Relaxed point defects in TiZnIn2O6 (Ibca)

Each is one defect in a periodic cell, named by the atoms that it adds and removes. Nearby atoms may have rearranged, and its site needn't be the most stable one. Unless it was free, the lattice is the bulk crystal's, which may come from another functional.

O in place of one In atom (In15O49Ti8Zn8, charge +1), loosely relaxed in r2SCAN:
80
Lattice="0 0 9.7845 0 -9.8161 0 9.8827 0 0" pbc="T T T"
In 7.389 -9.513 0.055
In 2.501 -5.208 0.059
In 0 -2.448 0.409
In 4.945 -7.357 0.529
O 8.689 -8.149 1.095
O 1.205 -6.585 1.096
O 6.158 -3.225 1.124
O 3.706 -1.699 1.117
O 3.353 -8.667 1.186
O 6.546 -6.062 1.183
O 1.564 -3.747 1.212
O 8.307 -1.163 1.212
O 6.101 -8.739 1.628
O 3.794 -5.975 1.625
O 8.703 -3.773 1.677
O 1.167 -1.124 1.678
Zn 5.28 -4.927 2.446
Ti 7.432 -2.477 2.421
Ti 2.456 -2.428 2.419
Zn 4.607 -9.781 2.46
Zn 9.547 -9.751 2.483
Ti 2.307 -7.37 2.521
Ti 7.576 -7.348 2.521
Zn 0.338 -4.962 2.483
O 1.194 -8.691 3.161
O 8.695 -6.026 3.156
O 3.779 -3.751 3.206
O 6.088 -1.149 3.21
O 8.154 -8.724 3.62
O 1.731 -6.002 3.625
O 3.737 -8.16 3.721
O 6.156 -6.57 3.72
O 6.545 -3.772 3.674
O 1.206 -3.231 3.747
O 3.325 -1.136 3.671
O 8.658 -1.69 3.751
In 4.94 -2.452 4.45
In 2.377 -9.438 4.812
In 7.508 -5.283 4.808
In 2.486 -4.551 4.877
In 7.392 -0.355 4.875
O 0.005 -7.359 5.204
In 4.945 -7.36 5.226
In 0 -2.451 5.269
O 0.916 -8.033 6.024
O 8.973 -6.683 6.017
O 3.735 -3.172 6.024
O 6.151 -1.738 6.029
O 6.443 -8.741 6.111
O 3.441 -5.983 6.112
O 8.342 -3.847 6.078
O 1.543 -1.06 6.075
O 3.599 -8.611 6.497
O 6.286 -6.109 6.497
O 1.209 -3.712 6.569
O 8.678 -1.194 6.566
Zn 4.677 -4.812 7.22
Zn 5.209 -0.083 7.231
Ti 2.481 -2.451 7.337
Ti 7.401 -2.453 7.337
Zn 9.605 -4.805 7.411
Zn 0.279 -0.101 7.413
Ti 7.292 -7.454 7.463
Ti 2.591 -7.263 7.456
O 8.675 -8.727 8.109
O 1.204 -5.993 8.115
O 6.104 -3.792 8.094
O 3.781 -1.112 8.097
O 1.6 -8.638 8.49
O 8.28 -6.086 8.491
O 3.321 -3.739 8.569
O 8.691 -3.272 8.641
O 1.195 -1.635 8.636
O 6.562 -1.168 8.573
O 6.106 -8.113 8.666
O 3.77 -6.616 8.67
In 0 -7.362 9.338
In 4.942 -2.455 9.387
In 7.407 -4.606 9.771
In 2.468 -0.299 9.774

O in place of one In atom (In15O49Ti8Zn8, charge -1), loosely relaxed in r2SCAN:
80
Lattice="0 0 9.7845 0 -9.8161 0 9.8827 0 0" pbc="T T T"
In 4.865 -7.277 0.385
In 9.877 -2.433 0.365
O 1.778 -3.684 0.967
O 8.704 -8.105 1.137
O 3.336 -8.658 1.152
O 1.156 -6.55 1.238
O 6.525 -6.024 1.197
O 6.196 -3.178 1.153
O 3.807 -1.609 1.186
O 8.295 -1.121 1.203
O 6.132 -8.639 1.635
O 8.78 -3.777 1.619
O 1.209 -1.22 1.67
O 3.857 -6.191 1.941
Zn 9.586 -9.797 2.422
Ti 7.422 -7.364 2.432
Ti 2.451 -7.279 2.352
Zn 0.348 -5.004 2.39
Ti 7.397 -2.436 2.438
Zn 4.649 -9.72 2.477
Zn 5.283 -4.975 2.528
Ti 2.572 -2.389 2.503
O 1.17 -8.733 3.228
O 8.708 -6.068 3.225
O 6.106 -1.165 3.228
O 3.803 -3.786 3.277
O 1.2 -3.329 3.607
O 8.252 -8.69 3.669
O 3.82 -8.314 3.736
O 6.57 -3.778 3.69
O 8.685 -1.683 3.741
O 6.167 -6.618 3.763
O 1.592 -6.122 3.759
O 3.316 -1.249 3.779
In 0.014 -7.423 4.503
In 4.957 -2.519 4.562
In 2.475 -9.442 4.89
In 7.419 -5.29 4.89
In 2.474 -4.616 4.888
In 7.415 -0.346 4.891
In 9.874 -2.52 5.213
In 4.933 -7.425 5.279
O 1.13 -8.312 6.043
O 8.662 -6.622 6.021
O 3.361 -6.116 6.021
O 6.152 -1.694 6.037
O 1.633 -1.25 5.998
O 6.577 -8.693 6.111
O 8.267 -3.781 6.086
O 3.749 -3.325 6.17
O 1.15 -3.78 6.502
O 3.778 -8.734 6.551
O 6.125 -6.072 6.558
O 8.729 -1.167 6.553
Zn 0.308 -9.72 7.308
Ti 7.414 -7.362 7.347
Zn 9.547 -4.96 7.265
Ti 2.378 -2.391 7.274
Ti 7.437 -2.429 7.339
Zn 5.247 -9.784 7.367
Ti 2.495 -7.276 7.424
Zn 4.598 -5.007 7.391
O 1.089 -6.185 7.837
O 8.705 -8.642 8.146
O 3.745 -1.219 8.111
O 6.049 -3.782 8.158
O 3.791 -6.555 8.542
O 1.62 -8.65 8.628
O 6.128 -8.112 8.646
O 8.302 -6.03 8.586
O 8.641 -3.188 8.624
O 1.14 -1.597 8.588
O 6.542 -1.125 8.575
O 3.164 -3.686 8.81
In 0.086 -7.279 9.395
In 4.954 -2.443 9.409
In 7.421 -9.427 9.782
In 7.412 -4.567 9.78
O 2.468 -4.514 9.781
In 2.473 -0.339 9.781

O in place of one In atom (In15O49Ti8Zn8, charge -3), loosely relaxed in r2SCAN:
80
Lattice="0 0 9.7845 0 -9.8161 0 9.8827 0 0" pbc="T T T"
In 7.336 -9.482 0.03
In 2.472 -5.249 0.003
In 7.42 -4.605 0.017
In 2.45 -0.293 0.002
In 4.917 -7.357 0.4
In 9.866 -2.44 0.395
O 8.685 -8.182 1.122
O 1.147 -6.572 1.098
O 6.171 -3.188 1.126
O 3.709 -1.689 1.112
O 3.319 -8.644 1.16
O 6.526 -6.065 1.161
O 1.591 -3.734 1.183
O 8.28 -1.153 1.199
O 6.072 -8.702 1.628
O 3.784 -5.997 1.553
O 8.734 -3.767 1.665
O 1.154 -1.133 1.679
Zn 9.537 -9.704 2.449
Zn 0.297 -5.03 2.392
Ti 7.411 -2.472 2.447
Ti 2.442 -2.443 2.421
Zn 4.583 -9.718 2.462
Ti 7.53 -7.391 2.519
Ti 2.329 -7.332 2.498
Zn 5.275 -5.005 2.457
O 1.201 -8.657 3.115
O 8.645 -6.05 3.11
O 3.8 -3.74 3.185
O 6.113 -1.165 3.201
O 1.781 -5.845 3.444
O 8.119 -8.758 3.606
O 3.346 -1.09 3.647
O 3.708 -8.108 3.73
O 6.122 -6.581 3.729
O 6.589 -3.803 3.668
O 1.258 -3.124 3.778
O 8.663 -1.709 3.771
In 4.945 -2.463 4.409
In 2.341 -9.447 4.794
In 7.526 -5.359 4.839
In 2.482 -4.546 4.867
In 7.396 -0.363 4.899
In 4.916 -7.338 5.262
In 9.869 -2.471 5.308
O 1.379 -6.963 5.711
O 0.96 -8.312 6.032
O 3.639 -2.985 5.953
O 6.223 -1.892 5.966
O 6.409 -8.782 6.077
O 8.607 -6.764 6.056
O 3.519 -5.852 6.084
O 8.357 -3.878 6.079
O 1.51 -1.086 6.098
O 3.62 -8.593 6.481
O 6.166 -6.115 6.539
O 1.209 -3.742 6.569
O 8.661 -1.21 6.592
Ti 2.381 -7.292 7.248
Ti 7.486 -7.396 7.253
Zn 9.552 -4.933 7.34
Ti 7.368 -2.478 7.333
Ti 2.487 -2.447 7.291
Zn 5.146 -9.631 7.435
Zn 4.709 -5.072 7.467
Zn 0.269 -0.107 7.458
O 3.78 -1.069 8.127
O 8.653 -8.768 8.162
O 1.122 -5.97 8.195
O 6.081 -3.833 8.152
O 1.555 -8.641 8.561
O 6.024 -8.247 8.635
O 3.721 -6.545 8.571
O 8.248 -6.116 8.588
O 3.304 -3.702 8.557
O 8.685 -3.293 8.635
O 1.171 -1.619 8.649
O 6.563 -1.227 8.564
In 9.856 -7.385 9.363
In 4.922 -2.455 9.374

O in place of one In atom (In15O49Ti8Zn8, charge -5), loosely relaxed in r2SCAN:
80
Lattice="0 0 9.7845 0 -9.8161 0 9.8827 0 0" pbc="T T T"
In 2.479 -5.291 0.041
In 2.456 -0.336 0.023
In 7.415 -4.624 0.065
In 4.931 -7.396 0.338
In 0.025 -2.503 0.465
O 3.357 -8.656 1.132
O 8.716 -8.324 1.087
O 1.172 -6.611 1.093
O 6.485 -6.123 1.147
O 6.171 -3.219 1.156
O 3.809 -1.606 1.155
O 8.286 -1.217 1.197
O 1.622 -3.801 1.336
O 6.09 -8.773 1.582
O 3.81 -6.061 1.574
O 8.733 -3.816 1.676
O 1.208 -1.16 1.651
Ti 7.404 -2.495 2.447
Zn 4.647 -9.788 2.451
Zn 9.575 -9.798 2.5
Ti 7.485 -7.531 2.465
Ti 2.406 -7.417 2.487
Zn 0.346 -5.077 2.521
Zn 5.29 -5.082 2.516
Ti 2.574 -2.459 2.487
O 8.682 -6.255 2.797
O 1.266 -8.752 3.137
O 3.876 -3.769 3.175
O 6.179 -1.238 3.238
O 1.967 -6.01 3.51
O 8.118 -8.807 3.621
O 3.808 -8.141 3.711
O 6.671 -3.822 3.714
O 8.748 -1.672 3.736
O 3.534 -1.047 3.722
O 6.216 -6.556 3.787
O 1.589 -2.714 3.951
O 9.862 -4.557 4.466
In 4.96 -2.541 4.516
In 7.879 -5.345 4.616
In 2.413 -9.449 4.838
In 7.423 -0.42 4.926
In 2.212 -4.582 4.959
In 4.936 -7.327 5.27
In 9.803 -2.588 5.283
O 1.218 -8.116 6.049
O 3.634 -3.241 6.034
O 6.509 -8.736 6.053
O 8.599 -6.676 6.092
O 3.279 -6.019 6.069
O 6.114 -1.742 6.056
O 1.574 -1.082 6.151
O 8.048 -3.903 6.263
O 3.759 -8.662 6.51
O 8.686 -1.258 6.56
O 6.019 -6.169 6.694
O 1.098 -3.694 6.762
Ti 2.351 -7.391 7.225
Ti 7.379 -7.356 7.234
Zn 0.288 -9.814 7.303
Zn 9.488 -5.041 7.272
Ti 2.424 -2.424 7.341
Zn 5.23 -9.768 7.376
Zn 4.533 -5.015 7.426
Ti 7.369 -2.584 7.37
O 8.685 -8.751 8.098
O 1.138 -6.064 8.095
O 3.745 -1.133 8.125
O 6.027 -3.846 8.191
O 1.569 -8.691 8.588
O 6.083 -8.285 8.615
O 3.726 -6.551 8.599
O 8.273 -6.104 8.633
O 6.49 -1.226 8.593
O 3.271 -3.728 8.65
O 8.623 -3.221 8.717
O 1.181 -1.686 8.693
In 9.852 -7.415 9.367
In 4.91 -2.478 9.406
In 7.392 -9.557 9.749

O in place of one In atom (In15O49Ti8Zn8, charge -2, atomic moments summing to 0.9 μB), loosely relaxed in r2SCAN:
80
Lattice="0 0 9.7845 0 -9.8161 0 9.8827 0 0" pbc="T T T"
In 7.346 -9.494 0.023
In 2.497 -5.225 0.047
In 7.425 -4.606 0.007
In 4.93 -7.382 0.403
In 9.873 -2.446 0.411
O 8.687 -8.157 1.112
O 1.154 -6.584 1.131
O 6.516 -6.07 1.133
O 6.189 -3.176 1.118
O 3.722 -1.694 1.102
O 3.307 -8.65 1.153
O 1.599 -3.743 1.199
O 8.306 -1.147 1.189
O 6.077 -8.715 1.613
O 3.778 -6.033 1.572
O 8.744 -3.777 1.671
O 1.181 -1.141 1.682
Zn 4.613 -9.76 2.44
Zn 0.331 -5.023 2.446
Ti 7.419 -2.508 2.442
Ti 2.459 -2.417 2.409
Zn 9.514 -9.754 2.484
Ti 2.315 -7.374 2.494
Ti 7.55 -7.389 2.506
Zn 5.287 -5.038 2.479
O 8.664 -6.05 3.111
O 1.21 -8.714 3.157
O 3.818 -3.779 3.195
O 6.121 -1.169 3.199
O 8.099 -8.762 3.582
O 1.782 -5.961 3.565
O 3.355 -1.141 3.646
O 3.736 -8.155 3.716
O 6.117 -6.556 3.707
O 6.637 -3.807 3.671
O 1.246 -3.18 3.759
O 8.69 -1.666 3.751
In 4.982 -2.491 4.391
In 2.395 -9.478 4.777
In 7.553 -5.376 4.844
In 2.511 -4.517 4.852
In 7.389 -0.364 4.894
In 4.928 -7.342 5.238
In 9.869 -2.461 5.279
O 8.433 -7.006 5.913
O 1.053 -6.748 5.891
O 0.948 -8.097 5.965
O 3.666 -2.982 5.96
O 6.243 -1.931 5.957
O 6.315 -8.834 6.061
O 3.471 -5.888 6.07
O 8.404 -3.916 6.077
O 1.498 -1.008 6.083
O 3.553 -8.555 6.472
O 6.123 -6.107 6.549
O 1.23 -3.687 6.577
O 8.665 -1.219 6.582
Ti 7.437 -7.414 7.263
Ti 2.431 -7.222 7.299
Ti 7.362 -2.474 7.325
Ti 2.513 -2.441 7.3
Zn 5.11 -9.63 7.429
Zn 4.697 -5.036 7.434
Zn 9.6 -4.774 7.466
Zn 0.243 -0.129 7.472
O 3.772 -1.056 8.12
O 8.664 -8.771 8.17
O 1.155 -5.914 8.241
O 6.098 -3.837 8.151
O 1.566 -8.587 8.502
O 8.28 -6.092 8.512
O 6.004 -8.272 8.618
O 3.716 -6.55 8.571
O 3.325 -3.703 8.553
O 8.709 -3.295 8.643
O 1.172 -1.596 8.649
O 6.572 -1.233 8.553
In 9.845 -7.357 9.359
In 4.946 -2.445 9.371
In 2.457 -0.286 9.765

Zn in place of one O atom (In16O47Ti8Zn9, charge +2), loosely relaxed in r2SCAN:
80
Lattice="0 0 9.7845 0 -9.8161 0 9.8827 0 0" pbc="T T T"
In 7.332 -9.405 0.003
In 0.001 -2.452 0.418
In 4.861 -7.159 0.559
O 1.382 -6.827 1.012
O 3.691 -1.796 1.108
O 3.385 -8.791 1.196
O 8.691 -8.117 1.166
O 6.639 -5.978 1.231
O 6.197 -3.177 1.151
O 8.271 -1.087 1.173
O 1.69 -3.981 1.258
O 6.118 -8.569 1.704
O 8.728 -3.703 1.671
O 1.181 -1.199 1.682
Zn 3.255 -5.351 2.154
Ti 2.278 -7.744 2.369
Ti 7.447 -7.362 2.445
Ti 2.471 -2.371 2.423
Ti 7.436 -2.352 2.434
Zn 4.68 -9.742 2.52
Zn 5.648 -4.777 2.475
Zn 9.454 -0.039 2.459
Zn 0.278 -4.785 2.561
O 3.852 -3.878 3.22
O 6.107 -1.106 3.218
O 1.076 -8.81 3.258
O 8.796 -6.013 3.275
O 1.823 -6.109 3.505
O 8.234 -8.609 3.731
O 3.736 -8.276 3.717
O 6.144 -6.505 3.735
O 1.214 -3.317 3.746
O 8.721 -1.593 3.732
O 3.325 -1.254 3.701
O 6.669 -3.66 3.754
In 9.859 -7.355 4.533
In 4.987 -2.474 4.506
In 2.5 -9.557 4.935
In 7.43 -5.241 4.934
In 7.414 -0.3 4.931
In 2.439 -4.617 4.964
In 4.93 -7.367 5.234
In 0 -2.468 5.274
O 1.165 -8.235 5.982
O 3.785 -3.306 6.001
O 6.148 -1.639 6.04
O 6.491 -8.639 6.132
O 8.665 -6.56 6.068
O 3.305 -6.147 6.084
O 8.293 -3.717 6.103
O 1.616 -1.219 6.104
O 3.764 -8.744 6.541
O 6.07 -6.013 6.536
O 8.734 -1.102 6.53
O 1.178 -3.819 6.565
Zn 0.235 -9.689 7.2
Zn 9.515 -4.986 7.239
Zn 4.681 -4.804 7.213
Zn 5.271 -0.1 7.25
Ti 2.534 -7.47 7.325
Ti 2.458 -2.48 7.318
Ti 7.301 -7.323 7.416
Ti 7.453 -2.421 7.362
O 1.097 -6.162 7.999
O 8.6 -8.655 8.104
O 6.184 -3.722 8.098
O 3.784 -1.199 8.073
O 1.509 -8.81 8.521
O 3.448 -3.853 8.505
O 8.311 -6.009 8.588
O 8.685 -3.126 8.644
O 6.507 -1.082 8.592
O 3.599 -6.783 8.678
O 1.349 -1.93 8.723
O 6.126 -7.905 8.763
In 9.844 -7.428 9.335
In 4.964 -2.484 9.368
In 2.28 -5.246 9.454
In 2.521 -0.392 9.683
In 7.464 -4.522 9.756

Zn in place of one O atom (In16O47Ti8Zn9, charge +4), loosely relaxed in r2SCAN:
80
Lattice="0 0 9.7845 0 -9.8161 0 9.8827 0 0" pbc="T T T"
In 7.417 -4.547 0.012
In 4.993 -7.252 0.236
In 9.87 -2.391 0.401
O 1.446 -6.757 1.011
O 3.531 -8.733 1.076
O 8.666 -7.945 1.086
O 6.523 -6.054 1.233
O 6.088 -3.235 1.181
O 3.722 -1.681 1.187
O 8.242 -1.119 1.207
O 1.538 -3.731 1.255
O 6.128 -8.725 1.615
O 8.615 -3.708 1.645
O 3.833 -6.046 1.684
O 1.165 -1.062 1.752
Zn 0.067 -7.129 2.232
Ti 2.869 -7.545 2.303
Ti 7.193 -7.49 2.371
Zn 5.273 -4.786 2.399
Zn 4.672 -0.126 2.441
Ti 2.564 -2.441 2.467
Ti 7.329 -2.433 2.45
Zn 9.484 -0.259 2.585
Zn 0.194 -4.409 2.651
O 1.364 -8.157 3.349
O 3.718 -3.779 3.272
O 6.122 -1.145 3.268
O 9.189 -5.904 3.523
O 8.426 -8.71 3.625
O 3.966 -8.297 3.665
O 6.506 -3.779 3.707
O 3.328 -1.184 3.744
O 6.346 -6.658 3.792
O 8.672 -1.736 3.772
O 1.213 -3.309 3.864
In 4.952 -2.482 4.593
In 9.737 -7.541 4.861
In 7.437 -5.2 4.928
In 7.428 -0.353 4.927
In 2.574 -9.465 4.951
In 2.468 -4.491 5.047
In 4.972 -7.341 5.273
In 0.004 -2.436 5.369
O 3.007 -6.328 5.698
O 6.686 -8.554 6.026
O 1.153 -8.401 6.149
O 8.226 -3.681 6.098
O 6.099 -1.571 6.088
O 1.743 -1.25 6.053
O 8.667 -6.447 6.187
O 3.843 -3.363 6.162
O 6.03 -6.001 6.536
O 3.848 -8.65 6.553
O 8.727 -1.109 6.572
O 1.165 -3.734 6.661
Ti 2.509 -7.353 7.338
Ti 7.345 -7.332 7.344
Zn 5.265 -0.04 7.333
Zn 4.685 -4.807 7.405
Zn 9.527 -4.841 7.382
Ti 2.468 -2.411 7.391
Ti 7.432 -2.442 7.382
Zn 0.341 -0.052 7.375
O 1.228 -6.026 8.044
O 8.698 -8.662 8.095
O 6.159 -3.732 8.172
O 3.747 -1.124 8.155
O 3.786 -6.442 8.5
O 1.7 -8.617 8.592
O 6.138 -8.165 8.606
O 8.268 -6.023 8.619
O 8.702 -3.194 8.641
O 1.15 -1.589 8.634
O 6.532 -1.131 8.601
O 3.338 -3.693 8.679
In 0.028 -7.333 9.189
In 4.954 -2.414 9.399
In 7.486 -9.481 9.709
In 2.424 -5.176 9.768
In 2.447 -0.354 9.778

Zn in place of one O atom (In16O47Ti8Zn9, charge -2), loosely relaxed in r2SCAN:
80
Lattice="0 0 9.7845 0 -9.8161 0 9.8827 0 0" pbc="T T T"
In 7.304 -9.403 0.023
In 0.196 -2.663 0.272
In 4.865 -7.023 0.536
O 1.341 -6.787 1.032
O 3.459 -8.709 1.108
O 6.262 -3.156 1.122
O 8.747 -8.179 1.179
O 6.844 -5.977 1.245
O 3.796 -1.614 1.16
O 8.273 -1.059 1.194
O 1.956 -4.022 1.536
O 1.205 -1.278 1.638
O 6.16 -8.544 1.686
O 8.776 -3.652 1.715
Zn 3.477 -5.246 1.91
Ti 2.355 -7.688 2.309
Zn 5.771 -4.767 2.43
Ti 7.52 -2.301 2.392
Zn 4.725 0.001 2.415
Zn 9.558 -0.034 2.44
Ti 7.541 -7.367 2.466
Ti 2.542 -2.465 2.523
Zn 0.308 -4.744 2.603
O 4.051 -3.725 3.027
O 1.13 -8.719 3.237
O 8.803 -6.005 3.233
O 6.147 -1.128 3.242
O 2.51 -6.171 3.317
O 3.861 -8.464 3.692
O 6.153 -6.525 3.731
O 8.771 -1.558 3.742
O 8.31 -8.57 3.787
O 6.723 -3.664 3.778
O 1.216 -3.296 3.817
O 3.346 -1.323 3.797
In 4.966 -2.563 4.535
In 0.118 -7.197 4.686
In 2.497 -9.56 4.903
In 7.395 -5.261 4.932
In 7.407 -0.285 4.894
In 1.98 -4.971 5.119
In 4.88 -7.38 5.183
In 9.849 -2.481 5.315
O 3.623 -3.452 5.938
O 1.11 -8.468 6.044
O 6.056 -1.608 6.031
O 1.652 -1.312 5.988
O 6.465 -8.657 6.13
O 8.502 -6.639 6.085
O 3.34 -6.228 6.105
O 8.243 -3.746 6.161
O 3.753 -8.773 6.547
O 8.667 -1.107 6.512
O 6.019 -6.03 6.553
O 1.054 -3.735 6.806
Zn 9.458 -5.077 7.18
Ti 2.481 -2.48 7.221
Zn 5.187 -0.116 7.241
Zn 4.524 -4.92 7.294
Ti 2.519 -7.506 7.429
Ti 7.235 -7.373 7.382
Ti 7.35 -2.412 7.362
Zn 0.266 -0.02 7.358
O 1.018 -6.354 7.731
O 6.095 -3.739 8.082
O 3.716 -1.229 8.075
O 8.573 -8.678 8.15
O 1.544 -8.74 8.642
O 8.3 -5.992 8.569
O 3.367 -3.787 8.558
O 1.18 -1.589 8.553
O 6.38 -1.019 8.594
O 3.487 -6.584 8.683
O 8.447 -2.838 8.742
O 6.063 -7.867 8.775
In 9.834 -7.401 9.344
In 1.78 -4.972 9.291
In 4.911 -2.501 9.405
In 7.518 -4.487 9.749
In 2.494 -0.4 9.754

Zn in place of one O atom (In16O47Ti8Zn9, charge +3, atomic moments summing to 0.6 μB), loosely relaxed in r2SCAN:
80
Lattice="0 0 9.7845 0 -9.8161 0 9.8827 0 0" pbc="T T T"
In 4.928 -7.32 0.397
In 9.858 -2.444 0.391
O 1.536 -6.745 1.053
O 6.188 -3.155 1.148
O 3.708 -1.761 1.122
O 3.427 -8.76 1.202
O 8.701 -8.062 1.159
O 6.415 -5.982 1.175
O 1.649 -3.945 1.231
O 8.3 -1.091 1.182
O 8.69 -3.714 1.641
O 6.154 -8.609 1.673
O 1.185 -1.194 1.677
Zn 2.897 -5.247 2.172
Ti 2.313 -7.777 2.442
Ti 7.404 -2.38 2.43
Ti 2.468 -2.324 2.428
Zn 4.709 -9.773 2.491
Ti 7.427 -7.392 2.474
Zn 5.529 -4.801 2.471
Zn 9.456 -0.075 2.486
Zn 0.177 -4.708 2.622
O 3.846 -3.922 3.19
O 6.11 -1.117 3.227
O 1.078 -8.833 3.262
O 8.757 -6.016 3.266
O 1.758 -6.145 3.594
O 8.236 -8.624 3.706
O 3.742 -8.26 3.723
O 6.14 -6.533 3.717
O 6.633 -3.688 3.727
O 1.224 -3.328 3.745
O 8.721 -1.622 3.737
O 3.331 -1.247 3.714
In 9.868 -7.351 4.527
In 4.99 -2.483 4.513
In 7.416 -5.242 4.923
In 7.429 -0.33 4.929
In 2.527 -9.554 4.967
In 2.426 -4.623 5.008
In 4.95 -7.364 5.253
In 0.008 -2.468 5.291
O 1.191 -8.218 5.992
O 3.784 -3.301 5.997
O 6.154 -1.649 6.047
O 6.533 -8.639 6.086
O 8.675 -6.57 6.06
O 3.325 -6.138 6.114
O 8.295 -3.729 6.081
O 1.621 -1.203 6.112
O 6.094 -6.025 6.536
O 8.749 -1.11 6.549
O 3.786 -8.721 6.561
O 1.186 -3.804 6.594
Zn 0.266 -9.692 7.216
Zn 4.713 -4.793 7.208
Ti 2.543 -7.464 7.326
Zn 9.48 -4.948 7.276
Ti 2.482 -2.445 7.323
Zn 5.329 -0.049 7.297
Ti 7.374 -7.347 7.37
Ti 7.456 -2.43 7.357
O 1.072 -6.154 7.995
O 8.661 -8.646 8.106
O 6.186 -3.727 8.1
O 3.805 -1.164 8.077
O 1.542 -8.774 8.55
O 3.476 -3.806 8.499
O 6.124 -8.084 8.65
O 8.278 -6.05 8.612
O 8.701 -3.198 8.623
O 6.563 -1.117 8.593
O 3.605 -6.71 8.708
O 1.352 -1.903 8.723
In 0.007 -7.398 9.38
In 2.249 -5.16 9.37
In 4.981 -2.453 9.363
In 2.532 -0.383 9.692
In 7.414 -9.429 9.766
In 7.415 -4.551 9.758

Zn in place of one Ti atom (In16O48Ti7Zn9, charge -2), loosely relaxed in r2SCAN:
80
Lattice="0 0 9.7845 0 -9.8161 0 9.8827 0 0" pbc="T T T"
In 7.425 -9.465 0.014
In 2.49 -5.263 0.036
In 7.438 -4.563 0.006
In 2.49 -0.341 0.019
In 4.919 -7.359 0.414
In 0.023 -2.449 0.413
O 3.461 -8.733 1.129
O 1.097 -6.432 1.108
O 6.17 -3.226 1.134
O 3.737 -1.746 1.137
O 8.719 -8.18 1.165
O 6.619 -6.075 1.173
O 1.614 -3.714 1.19
O 8.283 -1.156 1.204
O 3.849 -5.953 1.538
O 6.172 -8.669 1.665
O 8.726 -3.763 1.684
O 1.181 -1.126 1.652
Ti 7.413 -7.366 2.446
Zn 0.343 -4.991 2.406
Zn 5.26 -4.931 2.438
Ti 2.471 -2.457 2.444
Ti 7.413 -2.457 2.447
Zn 9.565 -9.801 2.453
Zn 4.597 -9.737 2.487
Zn 2.475 -7.359 2.45
O 8.657 -6.059 3.228
O 3.762 -3.788 3.239
O 6.096 -1.148 3.205
O 1.09 -8.782 3.357
O 8.203 -8.653 3.72
O 6.108 -6.549 3.73
O 6.541 -3.757 3.687
O 3.329 -1.201 3.7
O 3.843 -8.295 3.782
O 1.485 -5.997 3.762
O 1.205 -3.171 3.753
O 8.656 -1.686 3.757
In 0.025 -7.371 4.476
In 4.921 -2.463 4.478
In 2.454 -9.467 4.854
In 7.407 -5.26 4.875
In 2.45 -4.572 4.873
In 7.386 -0.354 4.884
In 4.928 -7.384 5.274
In 0.009 -2.432 5.291
O 8.67 -6.606 6.028
O 3.727 -3.235 6.04
O 6.149 -1.71 6.031
O 6.542 -8.688 6.111
O 1.194 -8.145 6.091
O 3.349 -6.063 6.062
O 8.281 -3.77 6.088
O 1.613 -1.138 6.103
O 3.763 -8.679 6.607
O 6.118 -6.064 6.556
O 1.16 -3.748 6.569
O 8.706 -1.142 6.566
Zn 0.347 -9.784 7.33
Ti 2.471 -7.365 7.338
Ti 7.414 -7.365 7.339
Zn 4.597 -4.946 7.347
Zn 9.563 -4.933 7.308
Ti 2.471 -2.456 7.339
Ti 7.414 -2.456 7.338
Zn 5.263 -9.797 7.367
O 8.71 -8.668 8.116
O 1.181 -6.051 8.069
O 6.119 -3.773 8.109
O 3.783 -1.165 8.108
O 1.598 -8.664 8.613
O 6.157 -8.125 8.649
O 3.753 -6.582 8.584
O 8.286 -6.042 8.564
O 3.329 -3.776 8.572
O 8.676 -3.203 8.646
O 1.213 -1.676 8.637
O 6.545 -1.142 8.588
In 0.012 -7.35 9.401
In 4.935 -2.483 9.384

Zn in place of one Ti atom (In16O48Ti7Zn9, charge -1, atomic moments summing to 0.9 μB), loosely relaxed in r2SCAN:
80
Lattice="0 0 9.7845 0 -9.8161 0 9.8827 0 0" pbc="T T T"
In 7.426 -9.467 0.003
In 2.47 -5.252 0.02
In 7.431 -4.559 0.002
In 2.495 -0.336 0.009
In 4.918 -7.378 0.404
In 0.015 -2.45 0.407
O 3.463 -8.739 1.147
O 1.114 -6.446 1.107
O 6.173 -3.208 1.132
O 3.718 -1.748 1.133
O 8.705 -8.152 1.153
O 6.557 -6.053 1.183
O 1.605 -3.717 1.198
O 8.299 -1.136 1.214
O 3.814 -5.998 1.595
O 6.171 -8.67 1.673
O 8.724 -3.768 1.684
O 1.167 -1.108 1.661
Zn 9.565 -9.788 2.435
Zn 2.47 -7.366 2.445
Ti 7.413 -7.366 2.444
Zn 0.333 -4.991 2.395
Ti 2.472 -2.457 2.447
Ti 7.413 -2.457 2.446
Zn 4.61 -9.738 2.498
Zn 5.26 -4.942 2.456
O 8.656 -6.06 3.217
O 3.775 -3.807 3.23
O 6.1 -1.144 3.21
O 1.128 -8.732 3.295
O 8.269 -8.675 3.706
O 6.123 -6.578 3.737
O 1.481 -5.992 3.745
O 6.528 -3.778 3.677
O 3.337 -1.197 3.695
O 3.828 -8.283 3.785
O 1.223 -3.167 3.757
O 8.654 -1.703 3.759
In 0.025 -7.352 4.488
In 4.926 -2.465 4.484
In 2.471 -9.478 4.872
In 7.403 -5.264 4.889
In 2.446 -4.577 4.883
In 7.397 -0.353 4.889
In 4.93 -7.385 5.286
In 0.009 -2.442 5.298
O 8.673 -6.601 6.032
O 3.728 -3.241 6.036
O 6.15 -1.708 6.031
O 6.549 -8.684 6.102
O 1.199 -8.154 6.068
O 3.342 -6.069 6.065
O 8.278 -3.77 6.087
O 1.614 -1.14 6.097
O 3.767 -8.677 6.61
O 6.112 -6.065 6.56
O 1.162 -3.753 6.571
O 8.709 -1.142 6.564
Zn 0.346 -9.787 7.325
Ti 2.471 -7.365 7.338
Ti 7.413 -7.365 7.337
Zn 9.556 -4.929 7.313
Ti 2.471 -2.457 7.338
Ti 7.414 -2.457 7.338
Zn 5.27 -9.801 7.364
Zn 4.598 -4.941 7.351
O 8.716 -8.666 8.117
O 1.177 -6.052 8.066
O 6.116 -3.772 8.112
O 3.779 -1.161 8.105
O 1.604 -8.659 8.611
O 6.155 -8.129 8.645
O 3.745 -6.572 8.606
O 8.277 -6.047 8.575
O 3.327 -3.773 8.578
O 8.675 -3.205 8.645
O 1.213 -1.669 8.639
O 6.548 -1.143 8.589
In 0.015 -7.345 9.389
In 4.934 -2.472 9.378
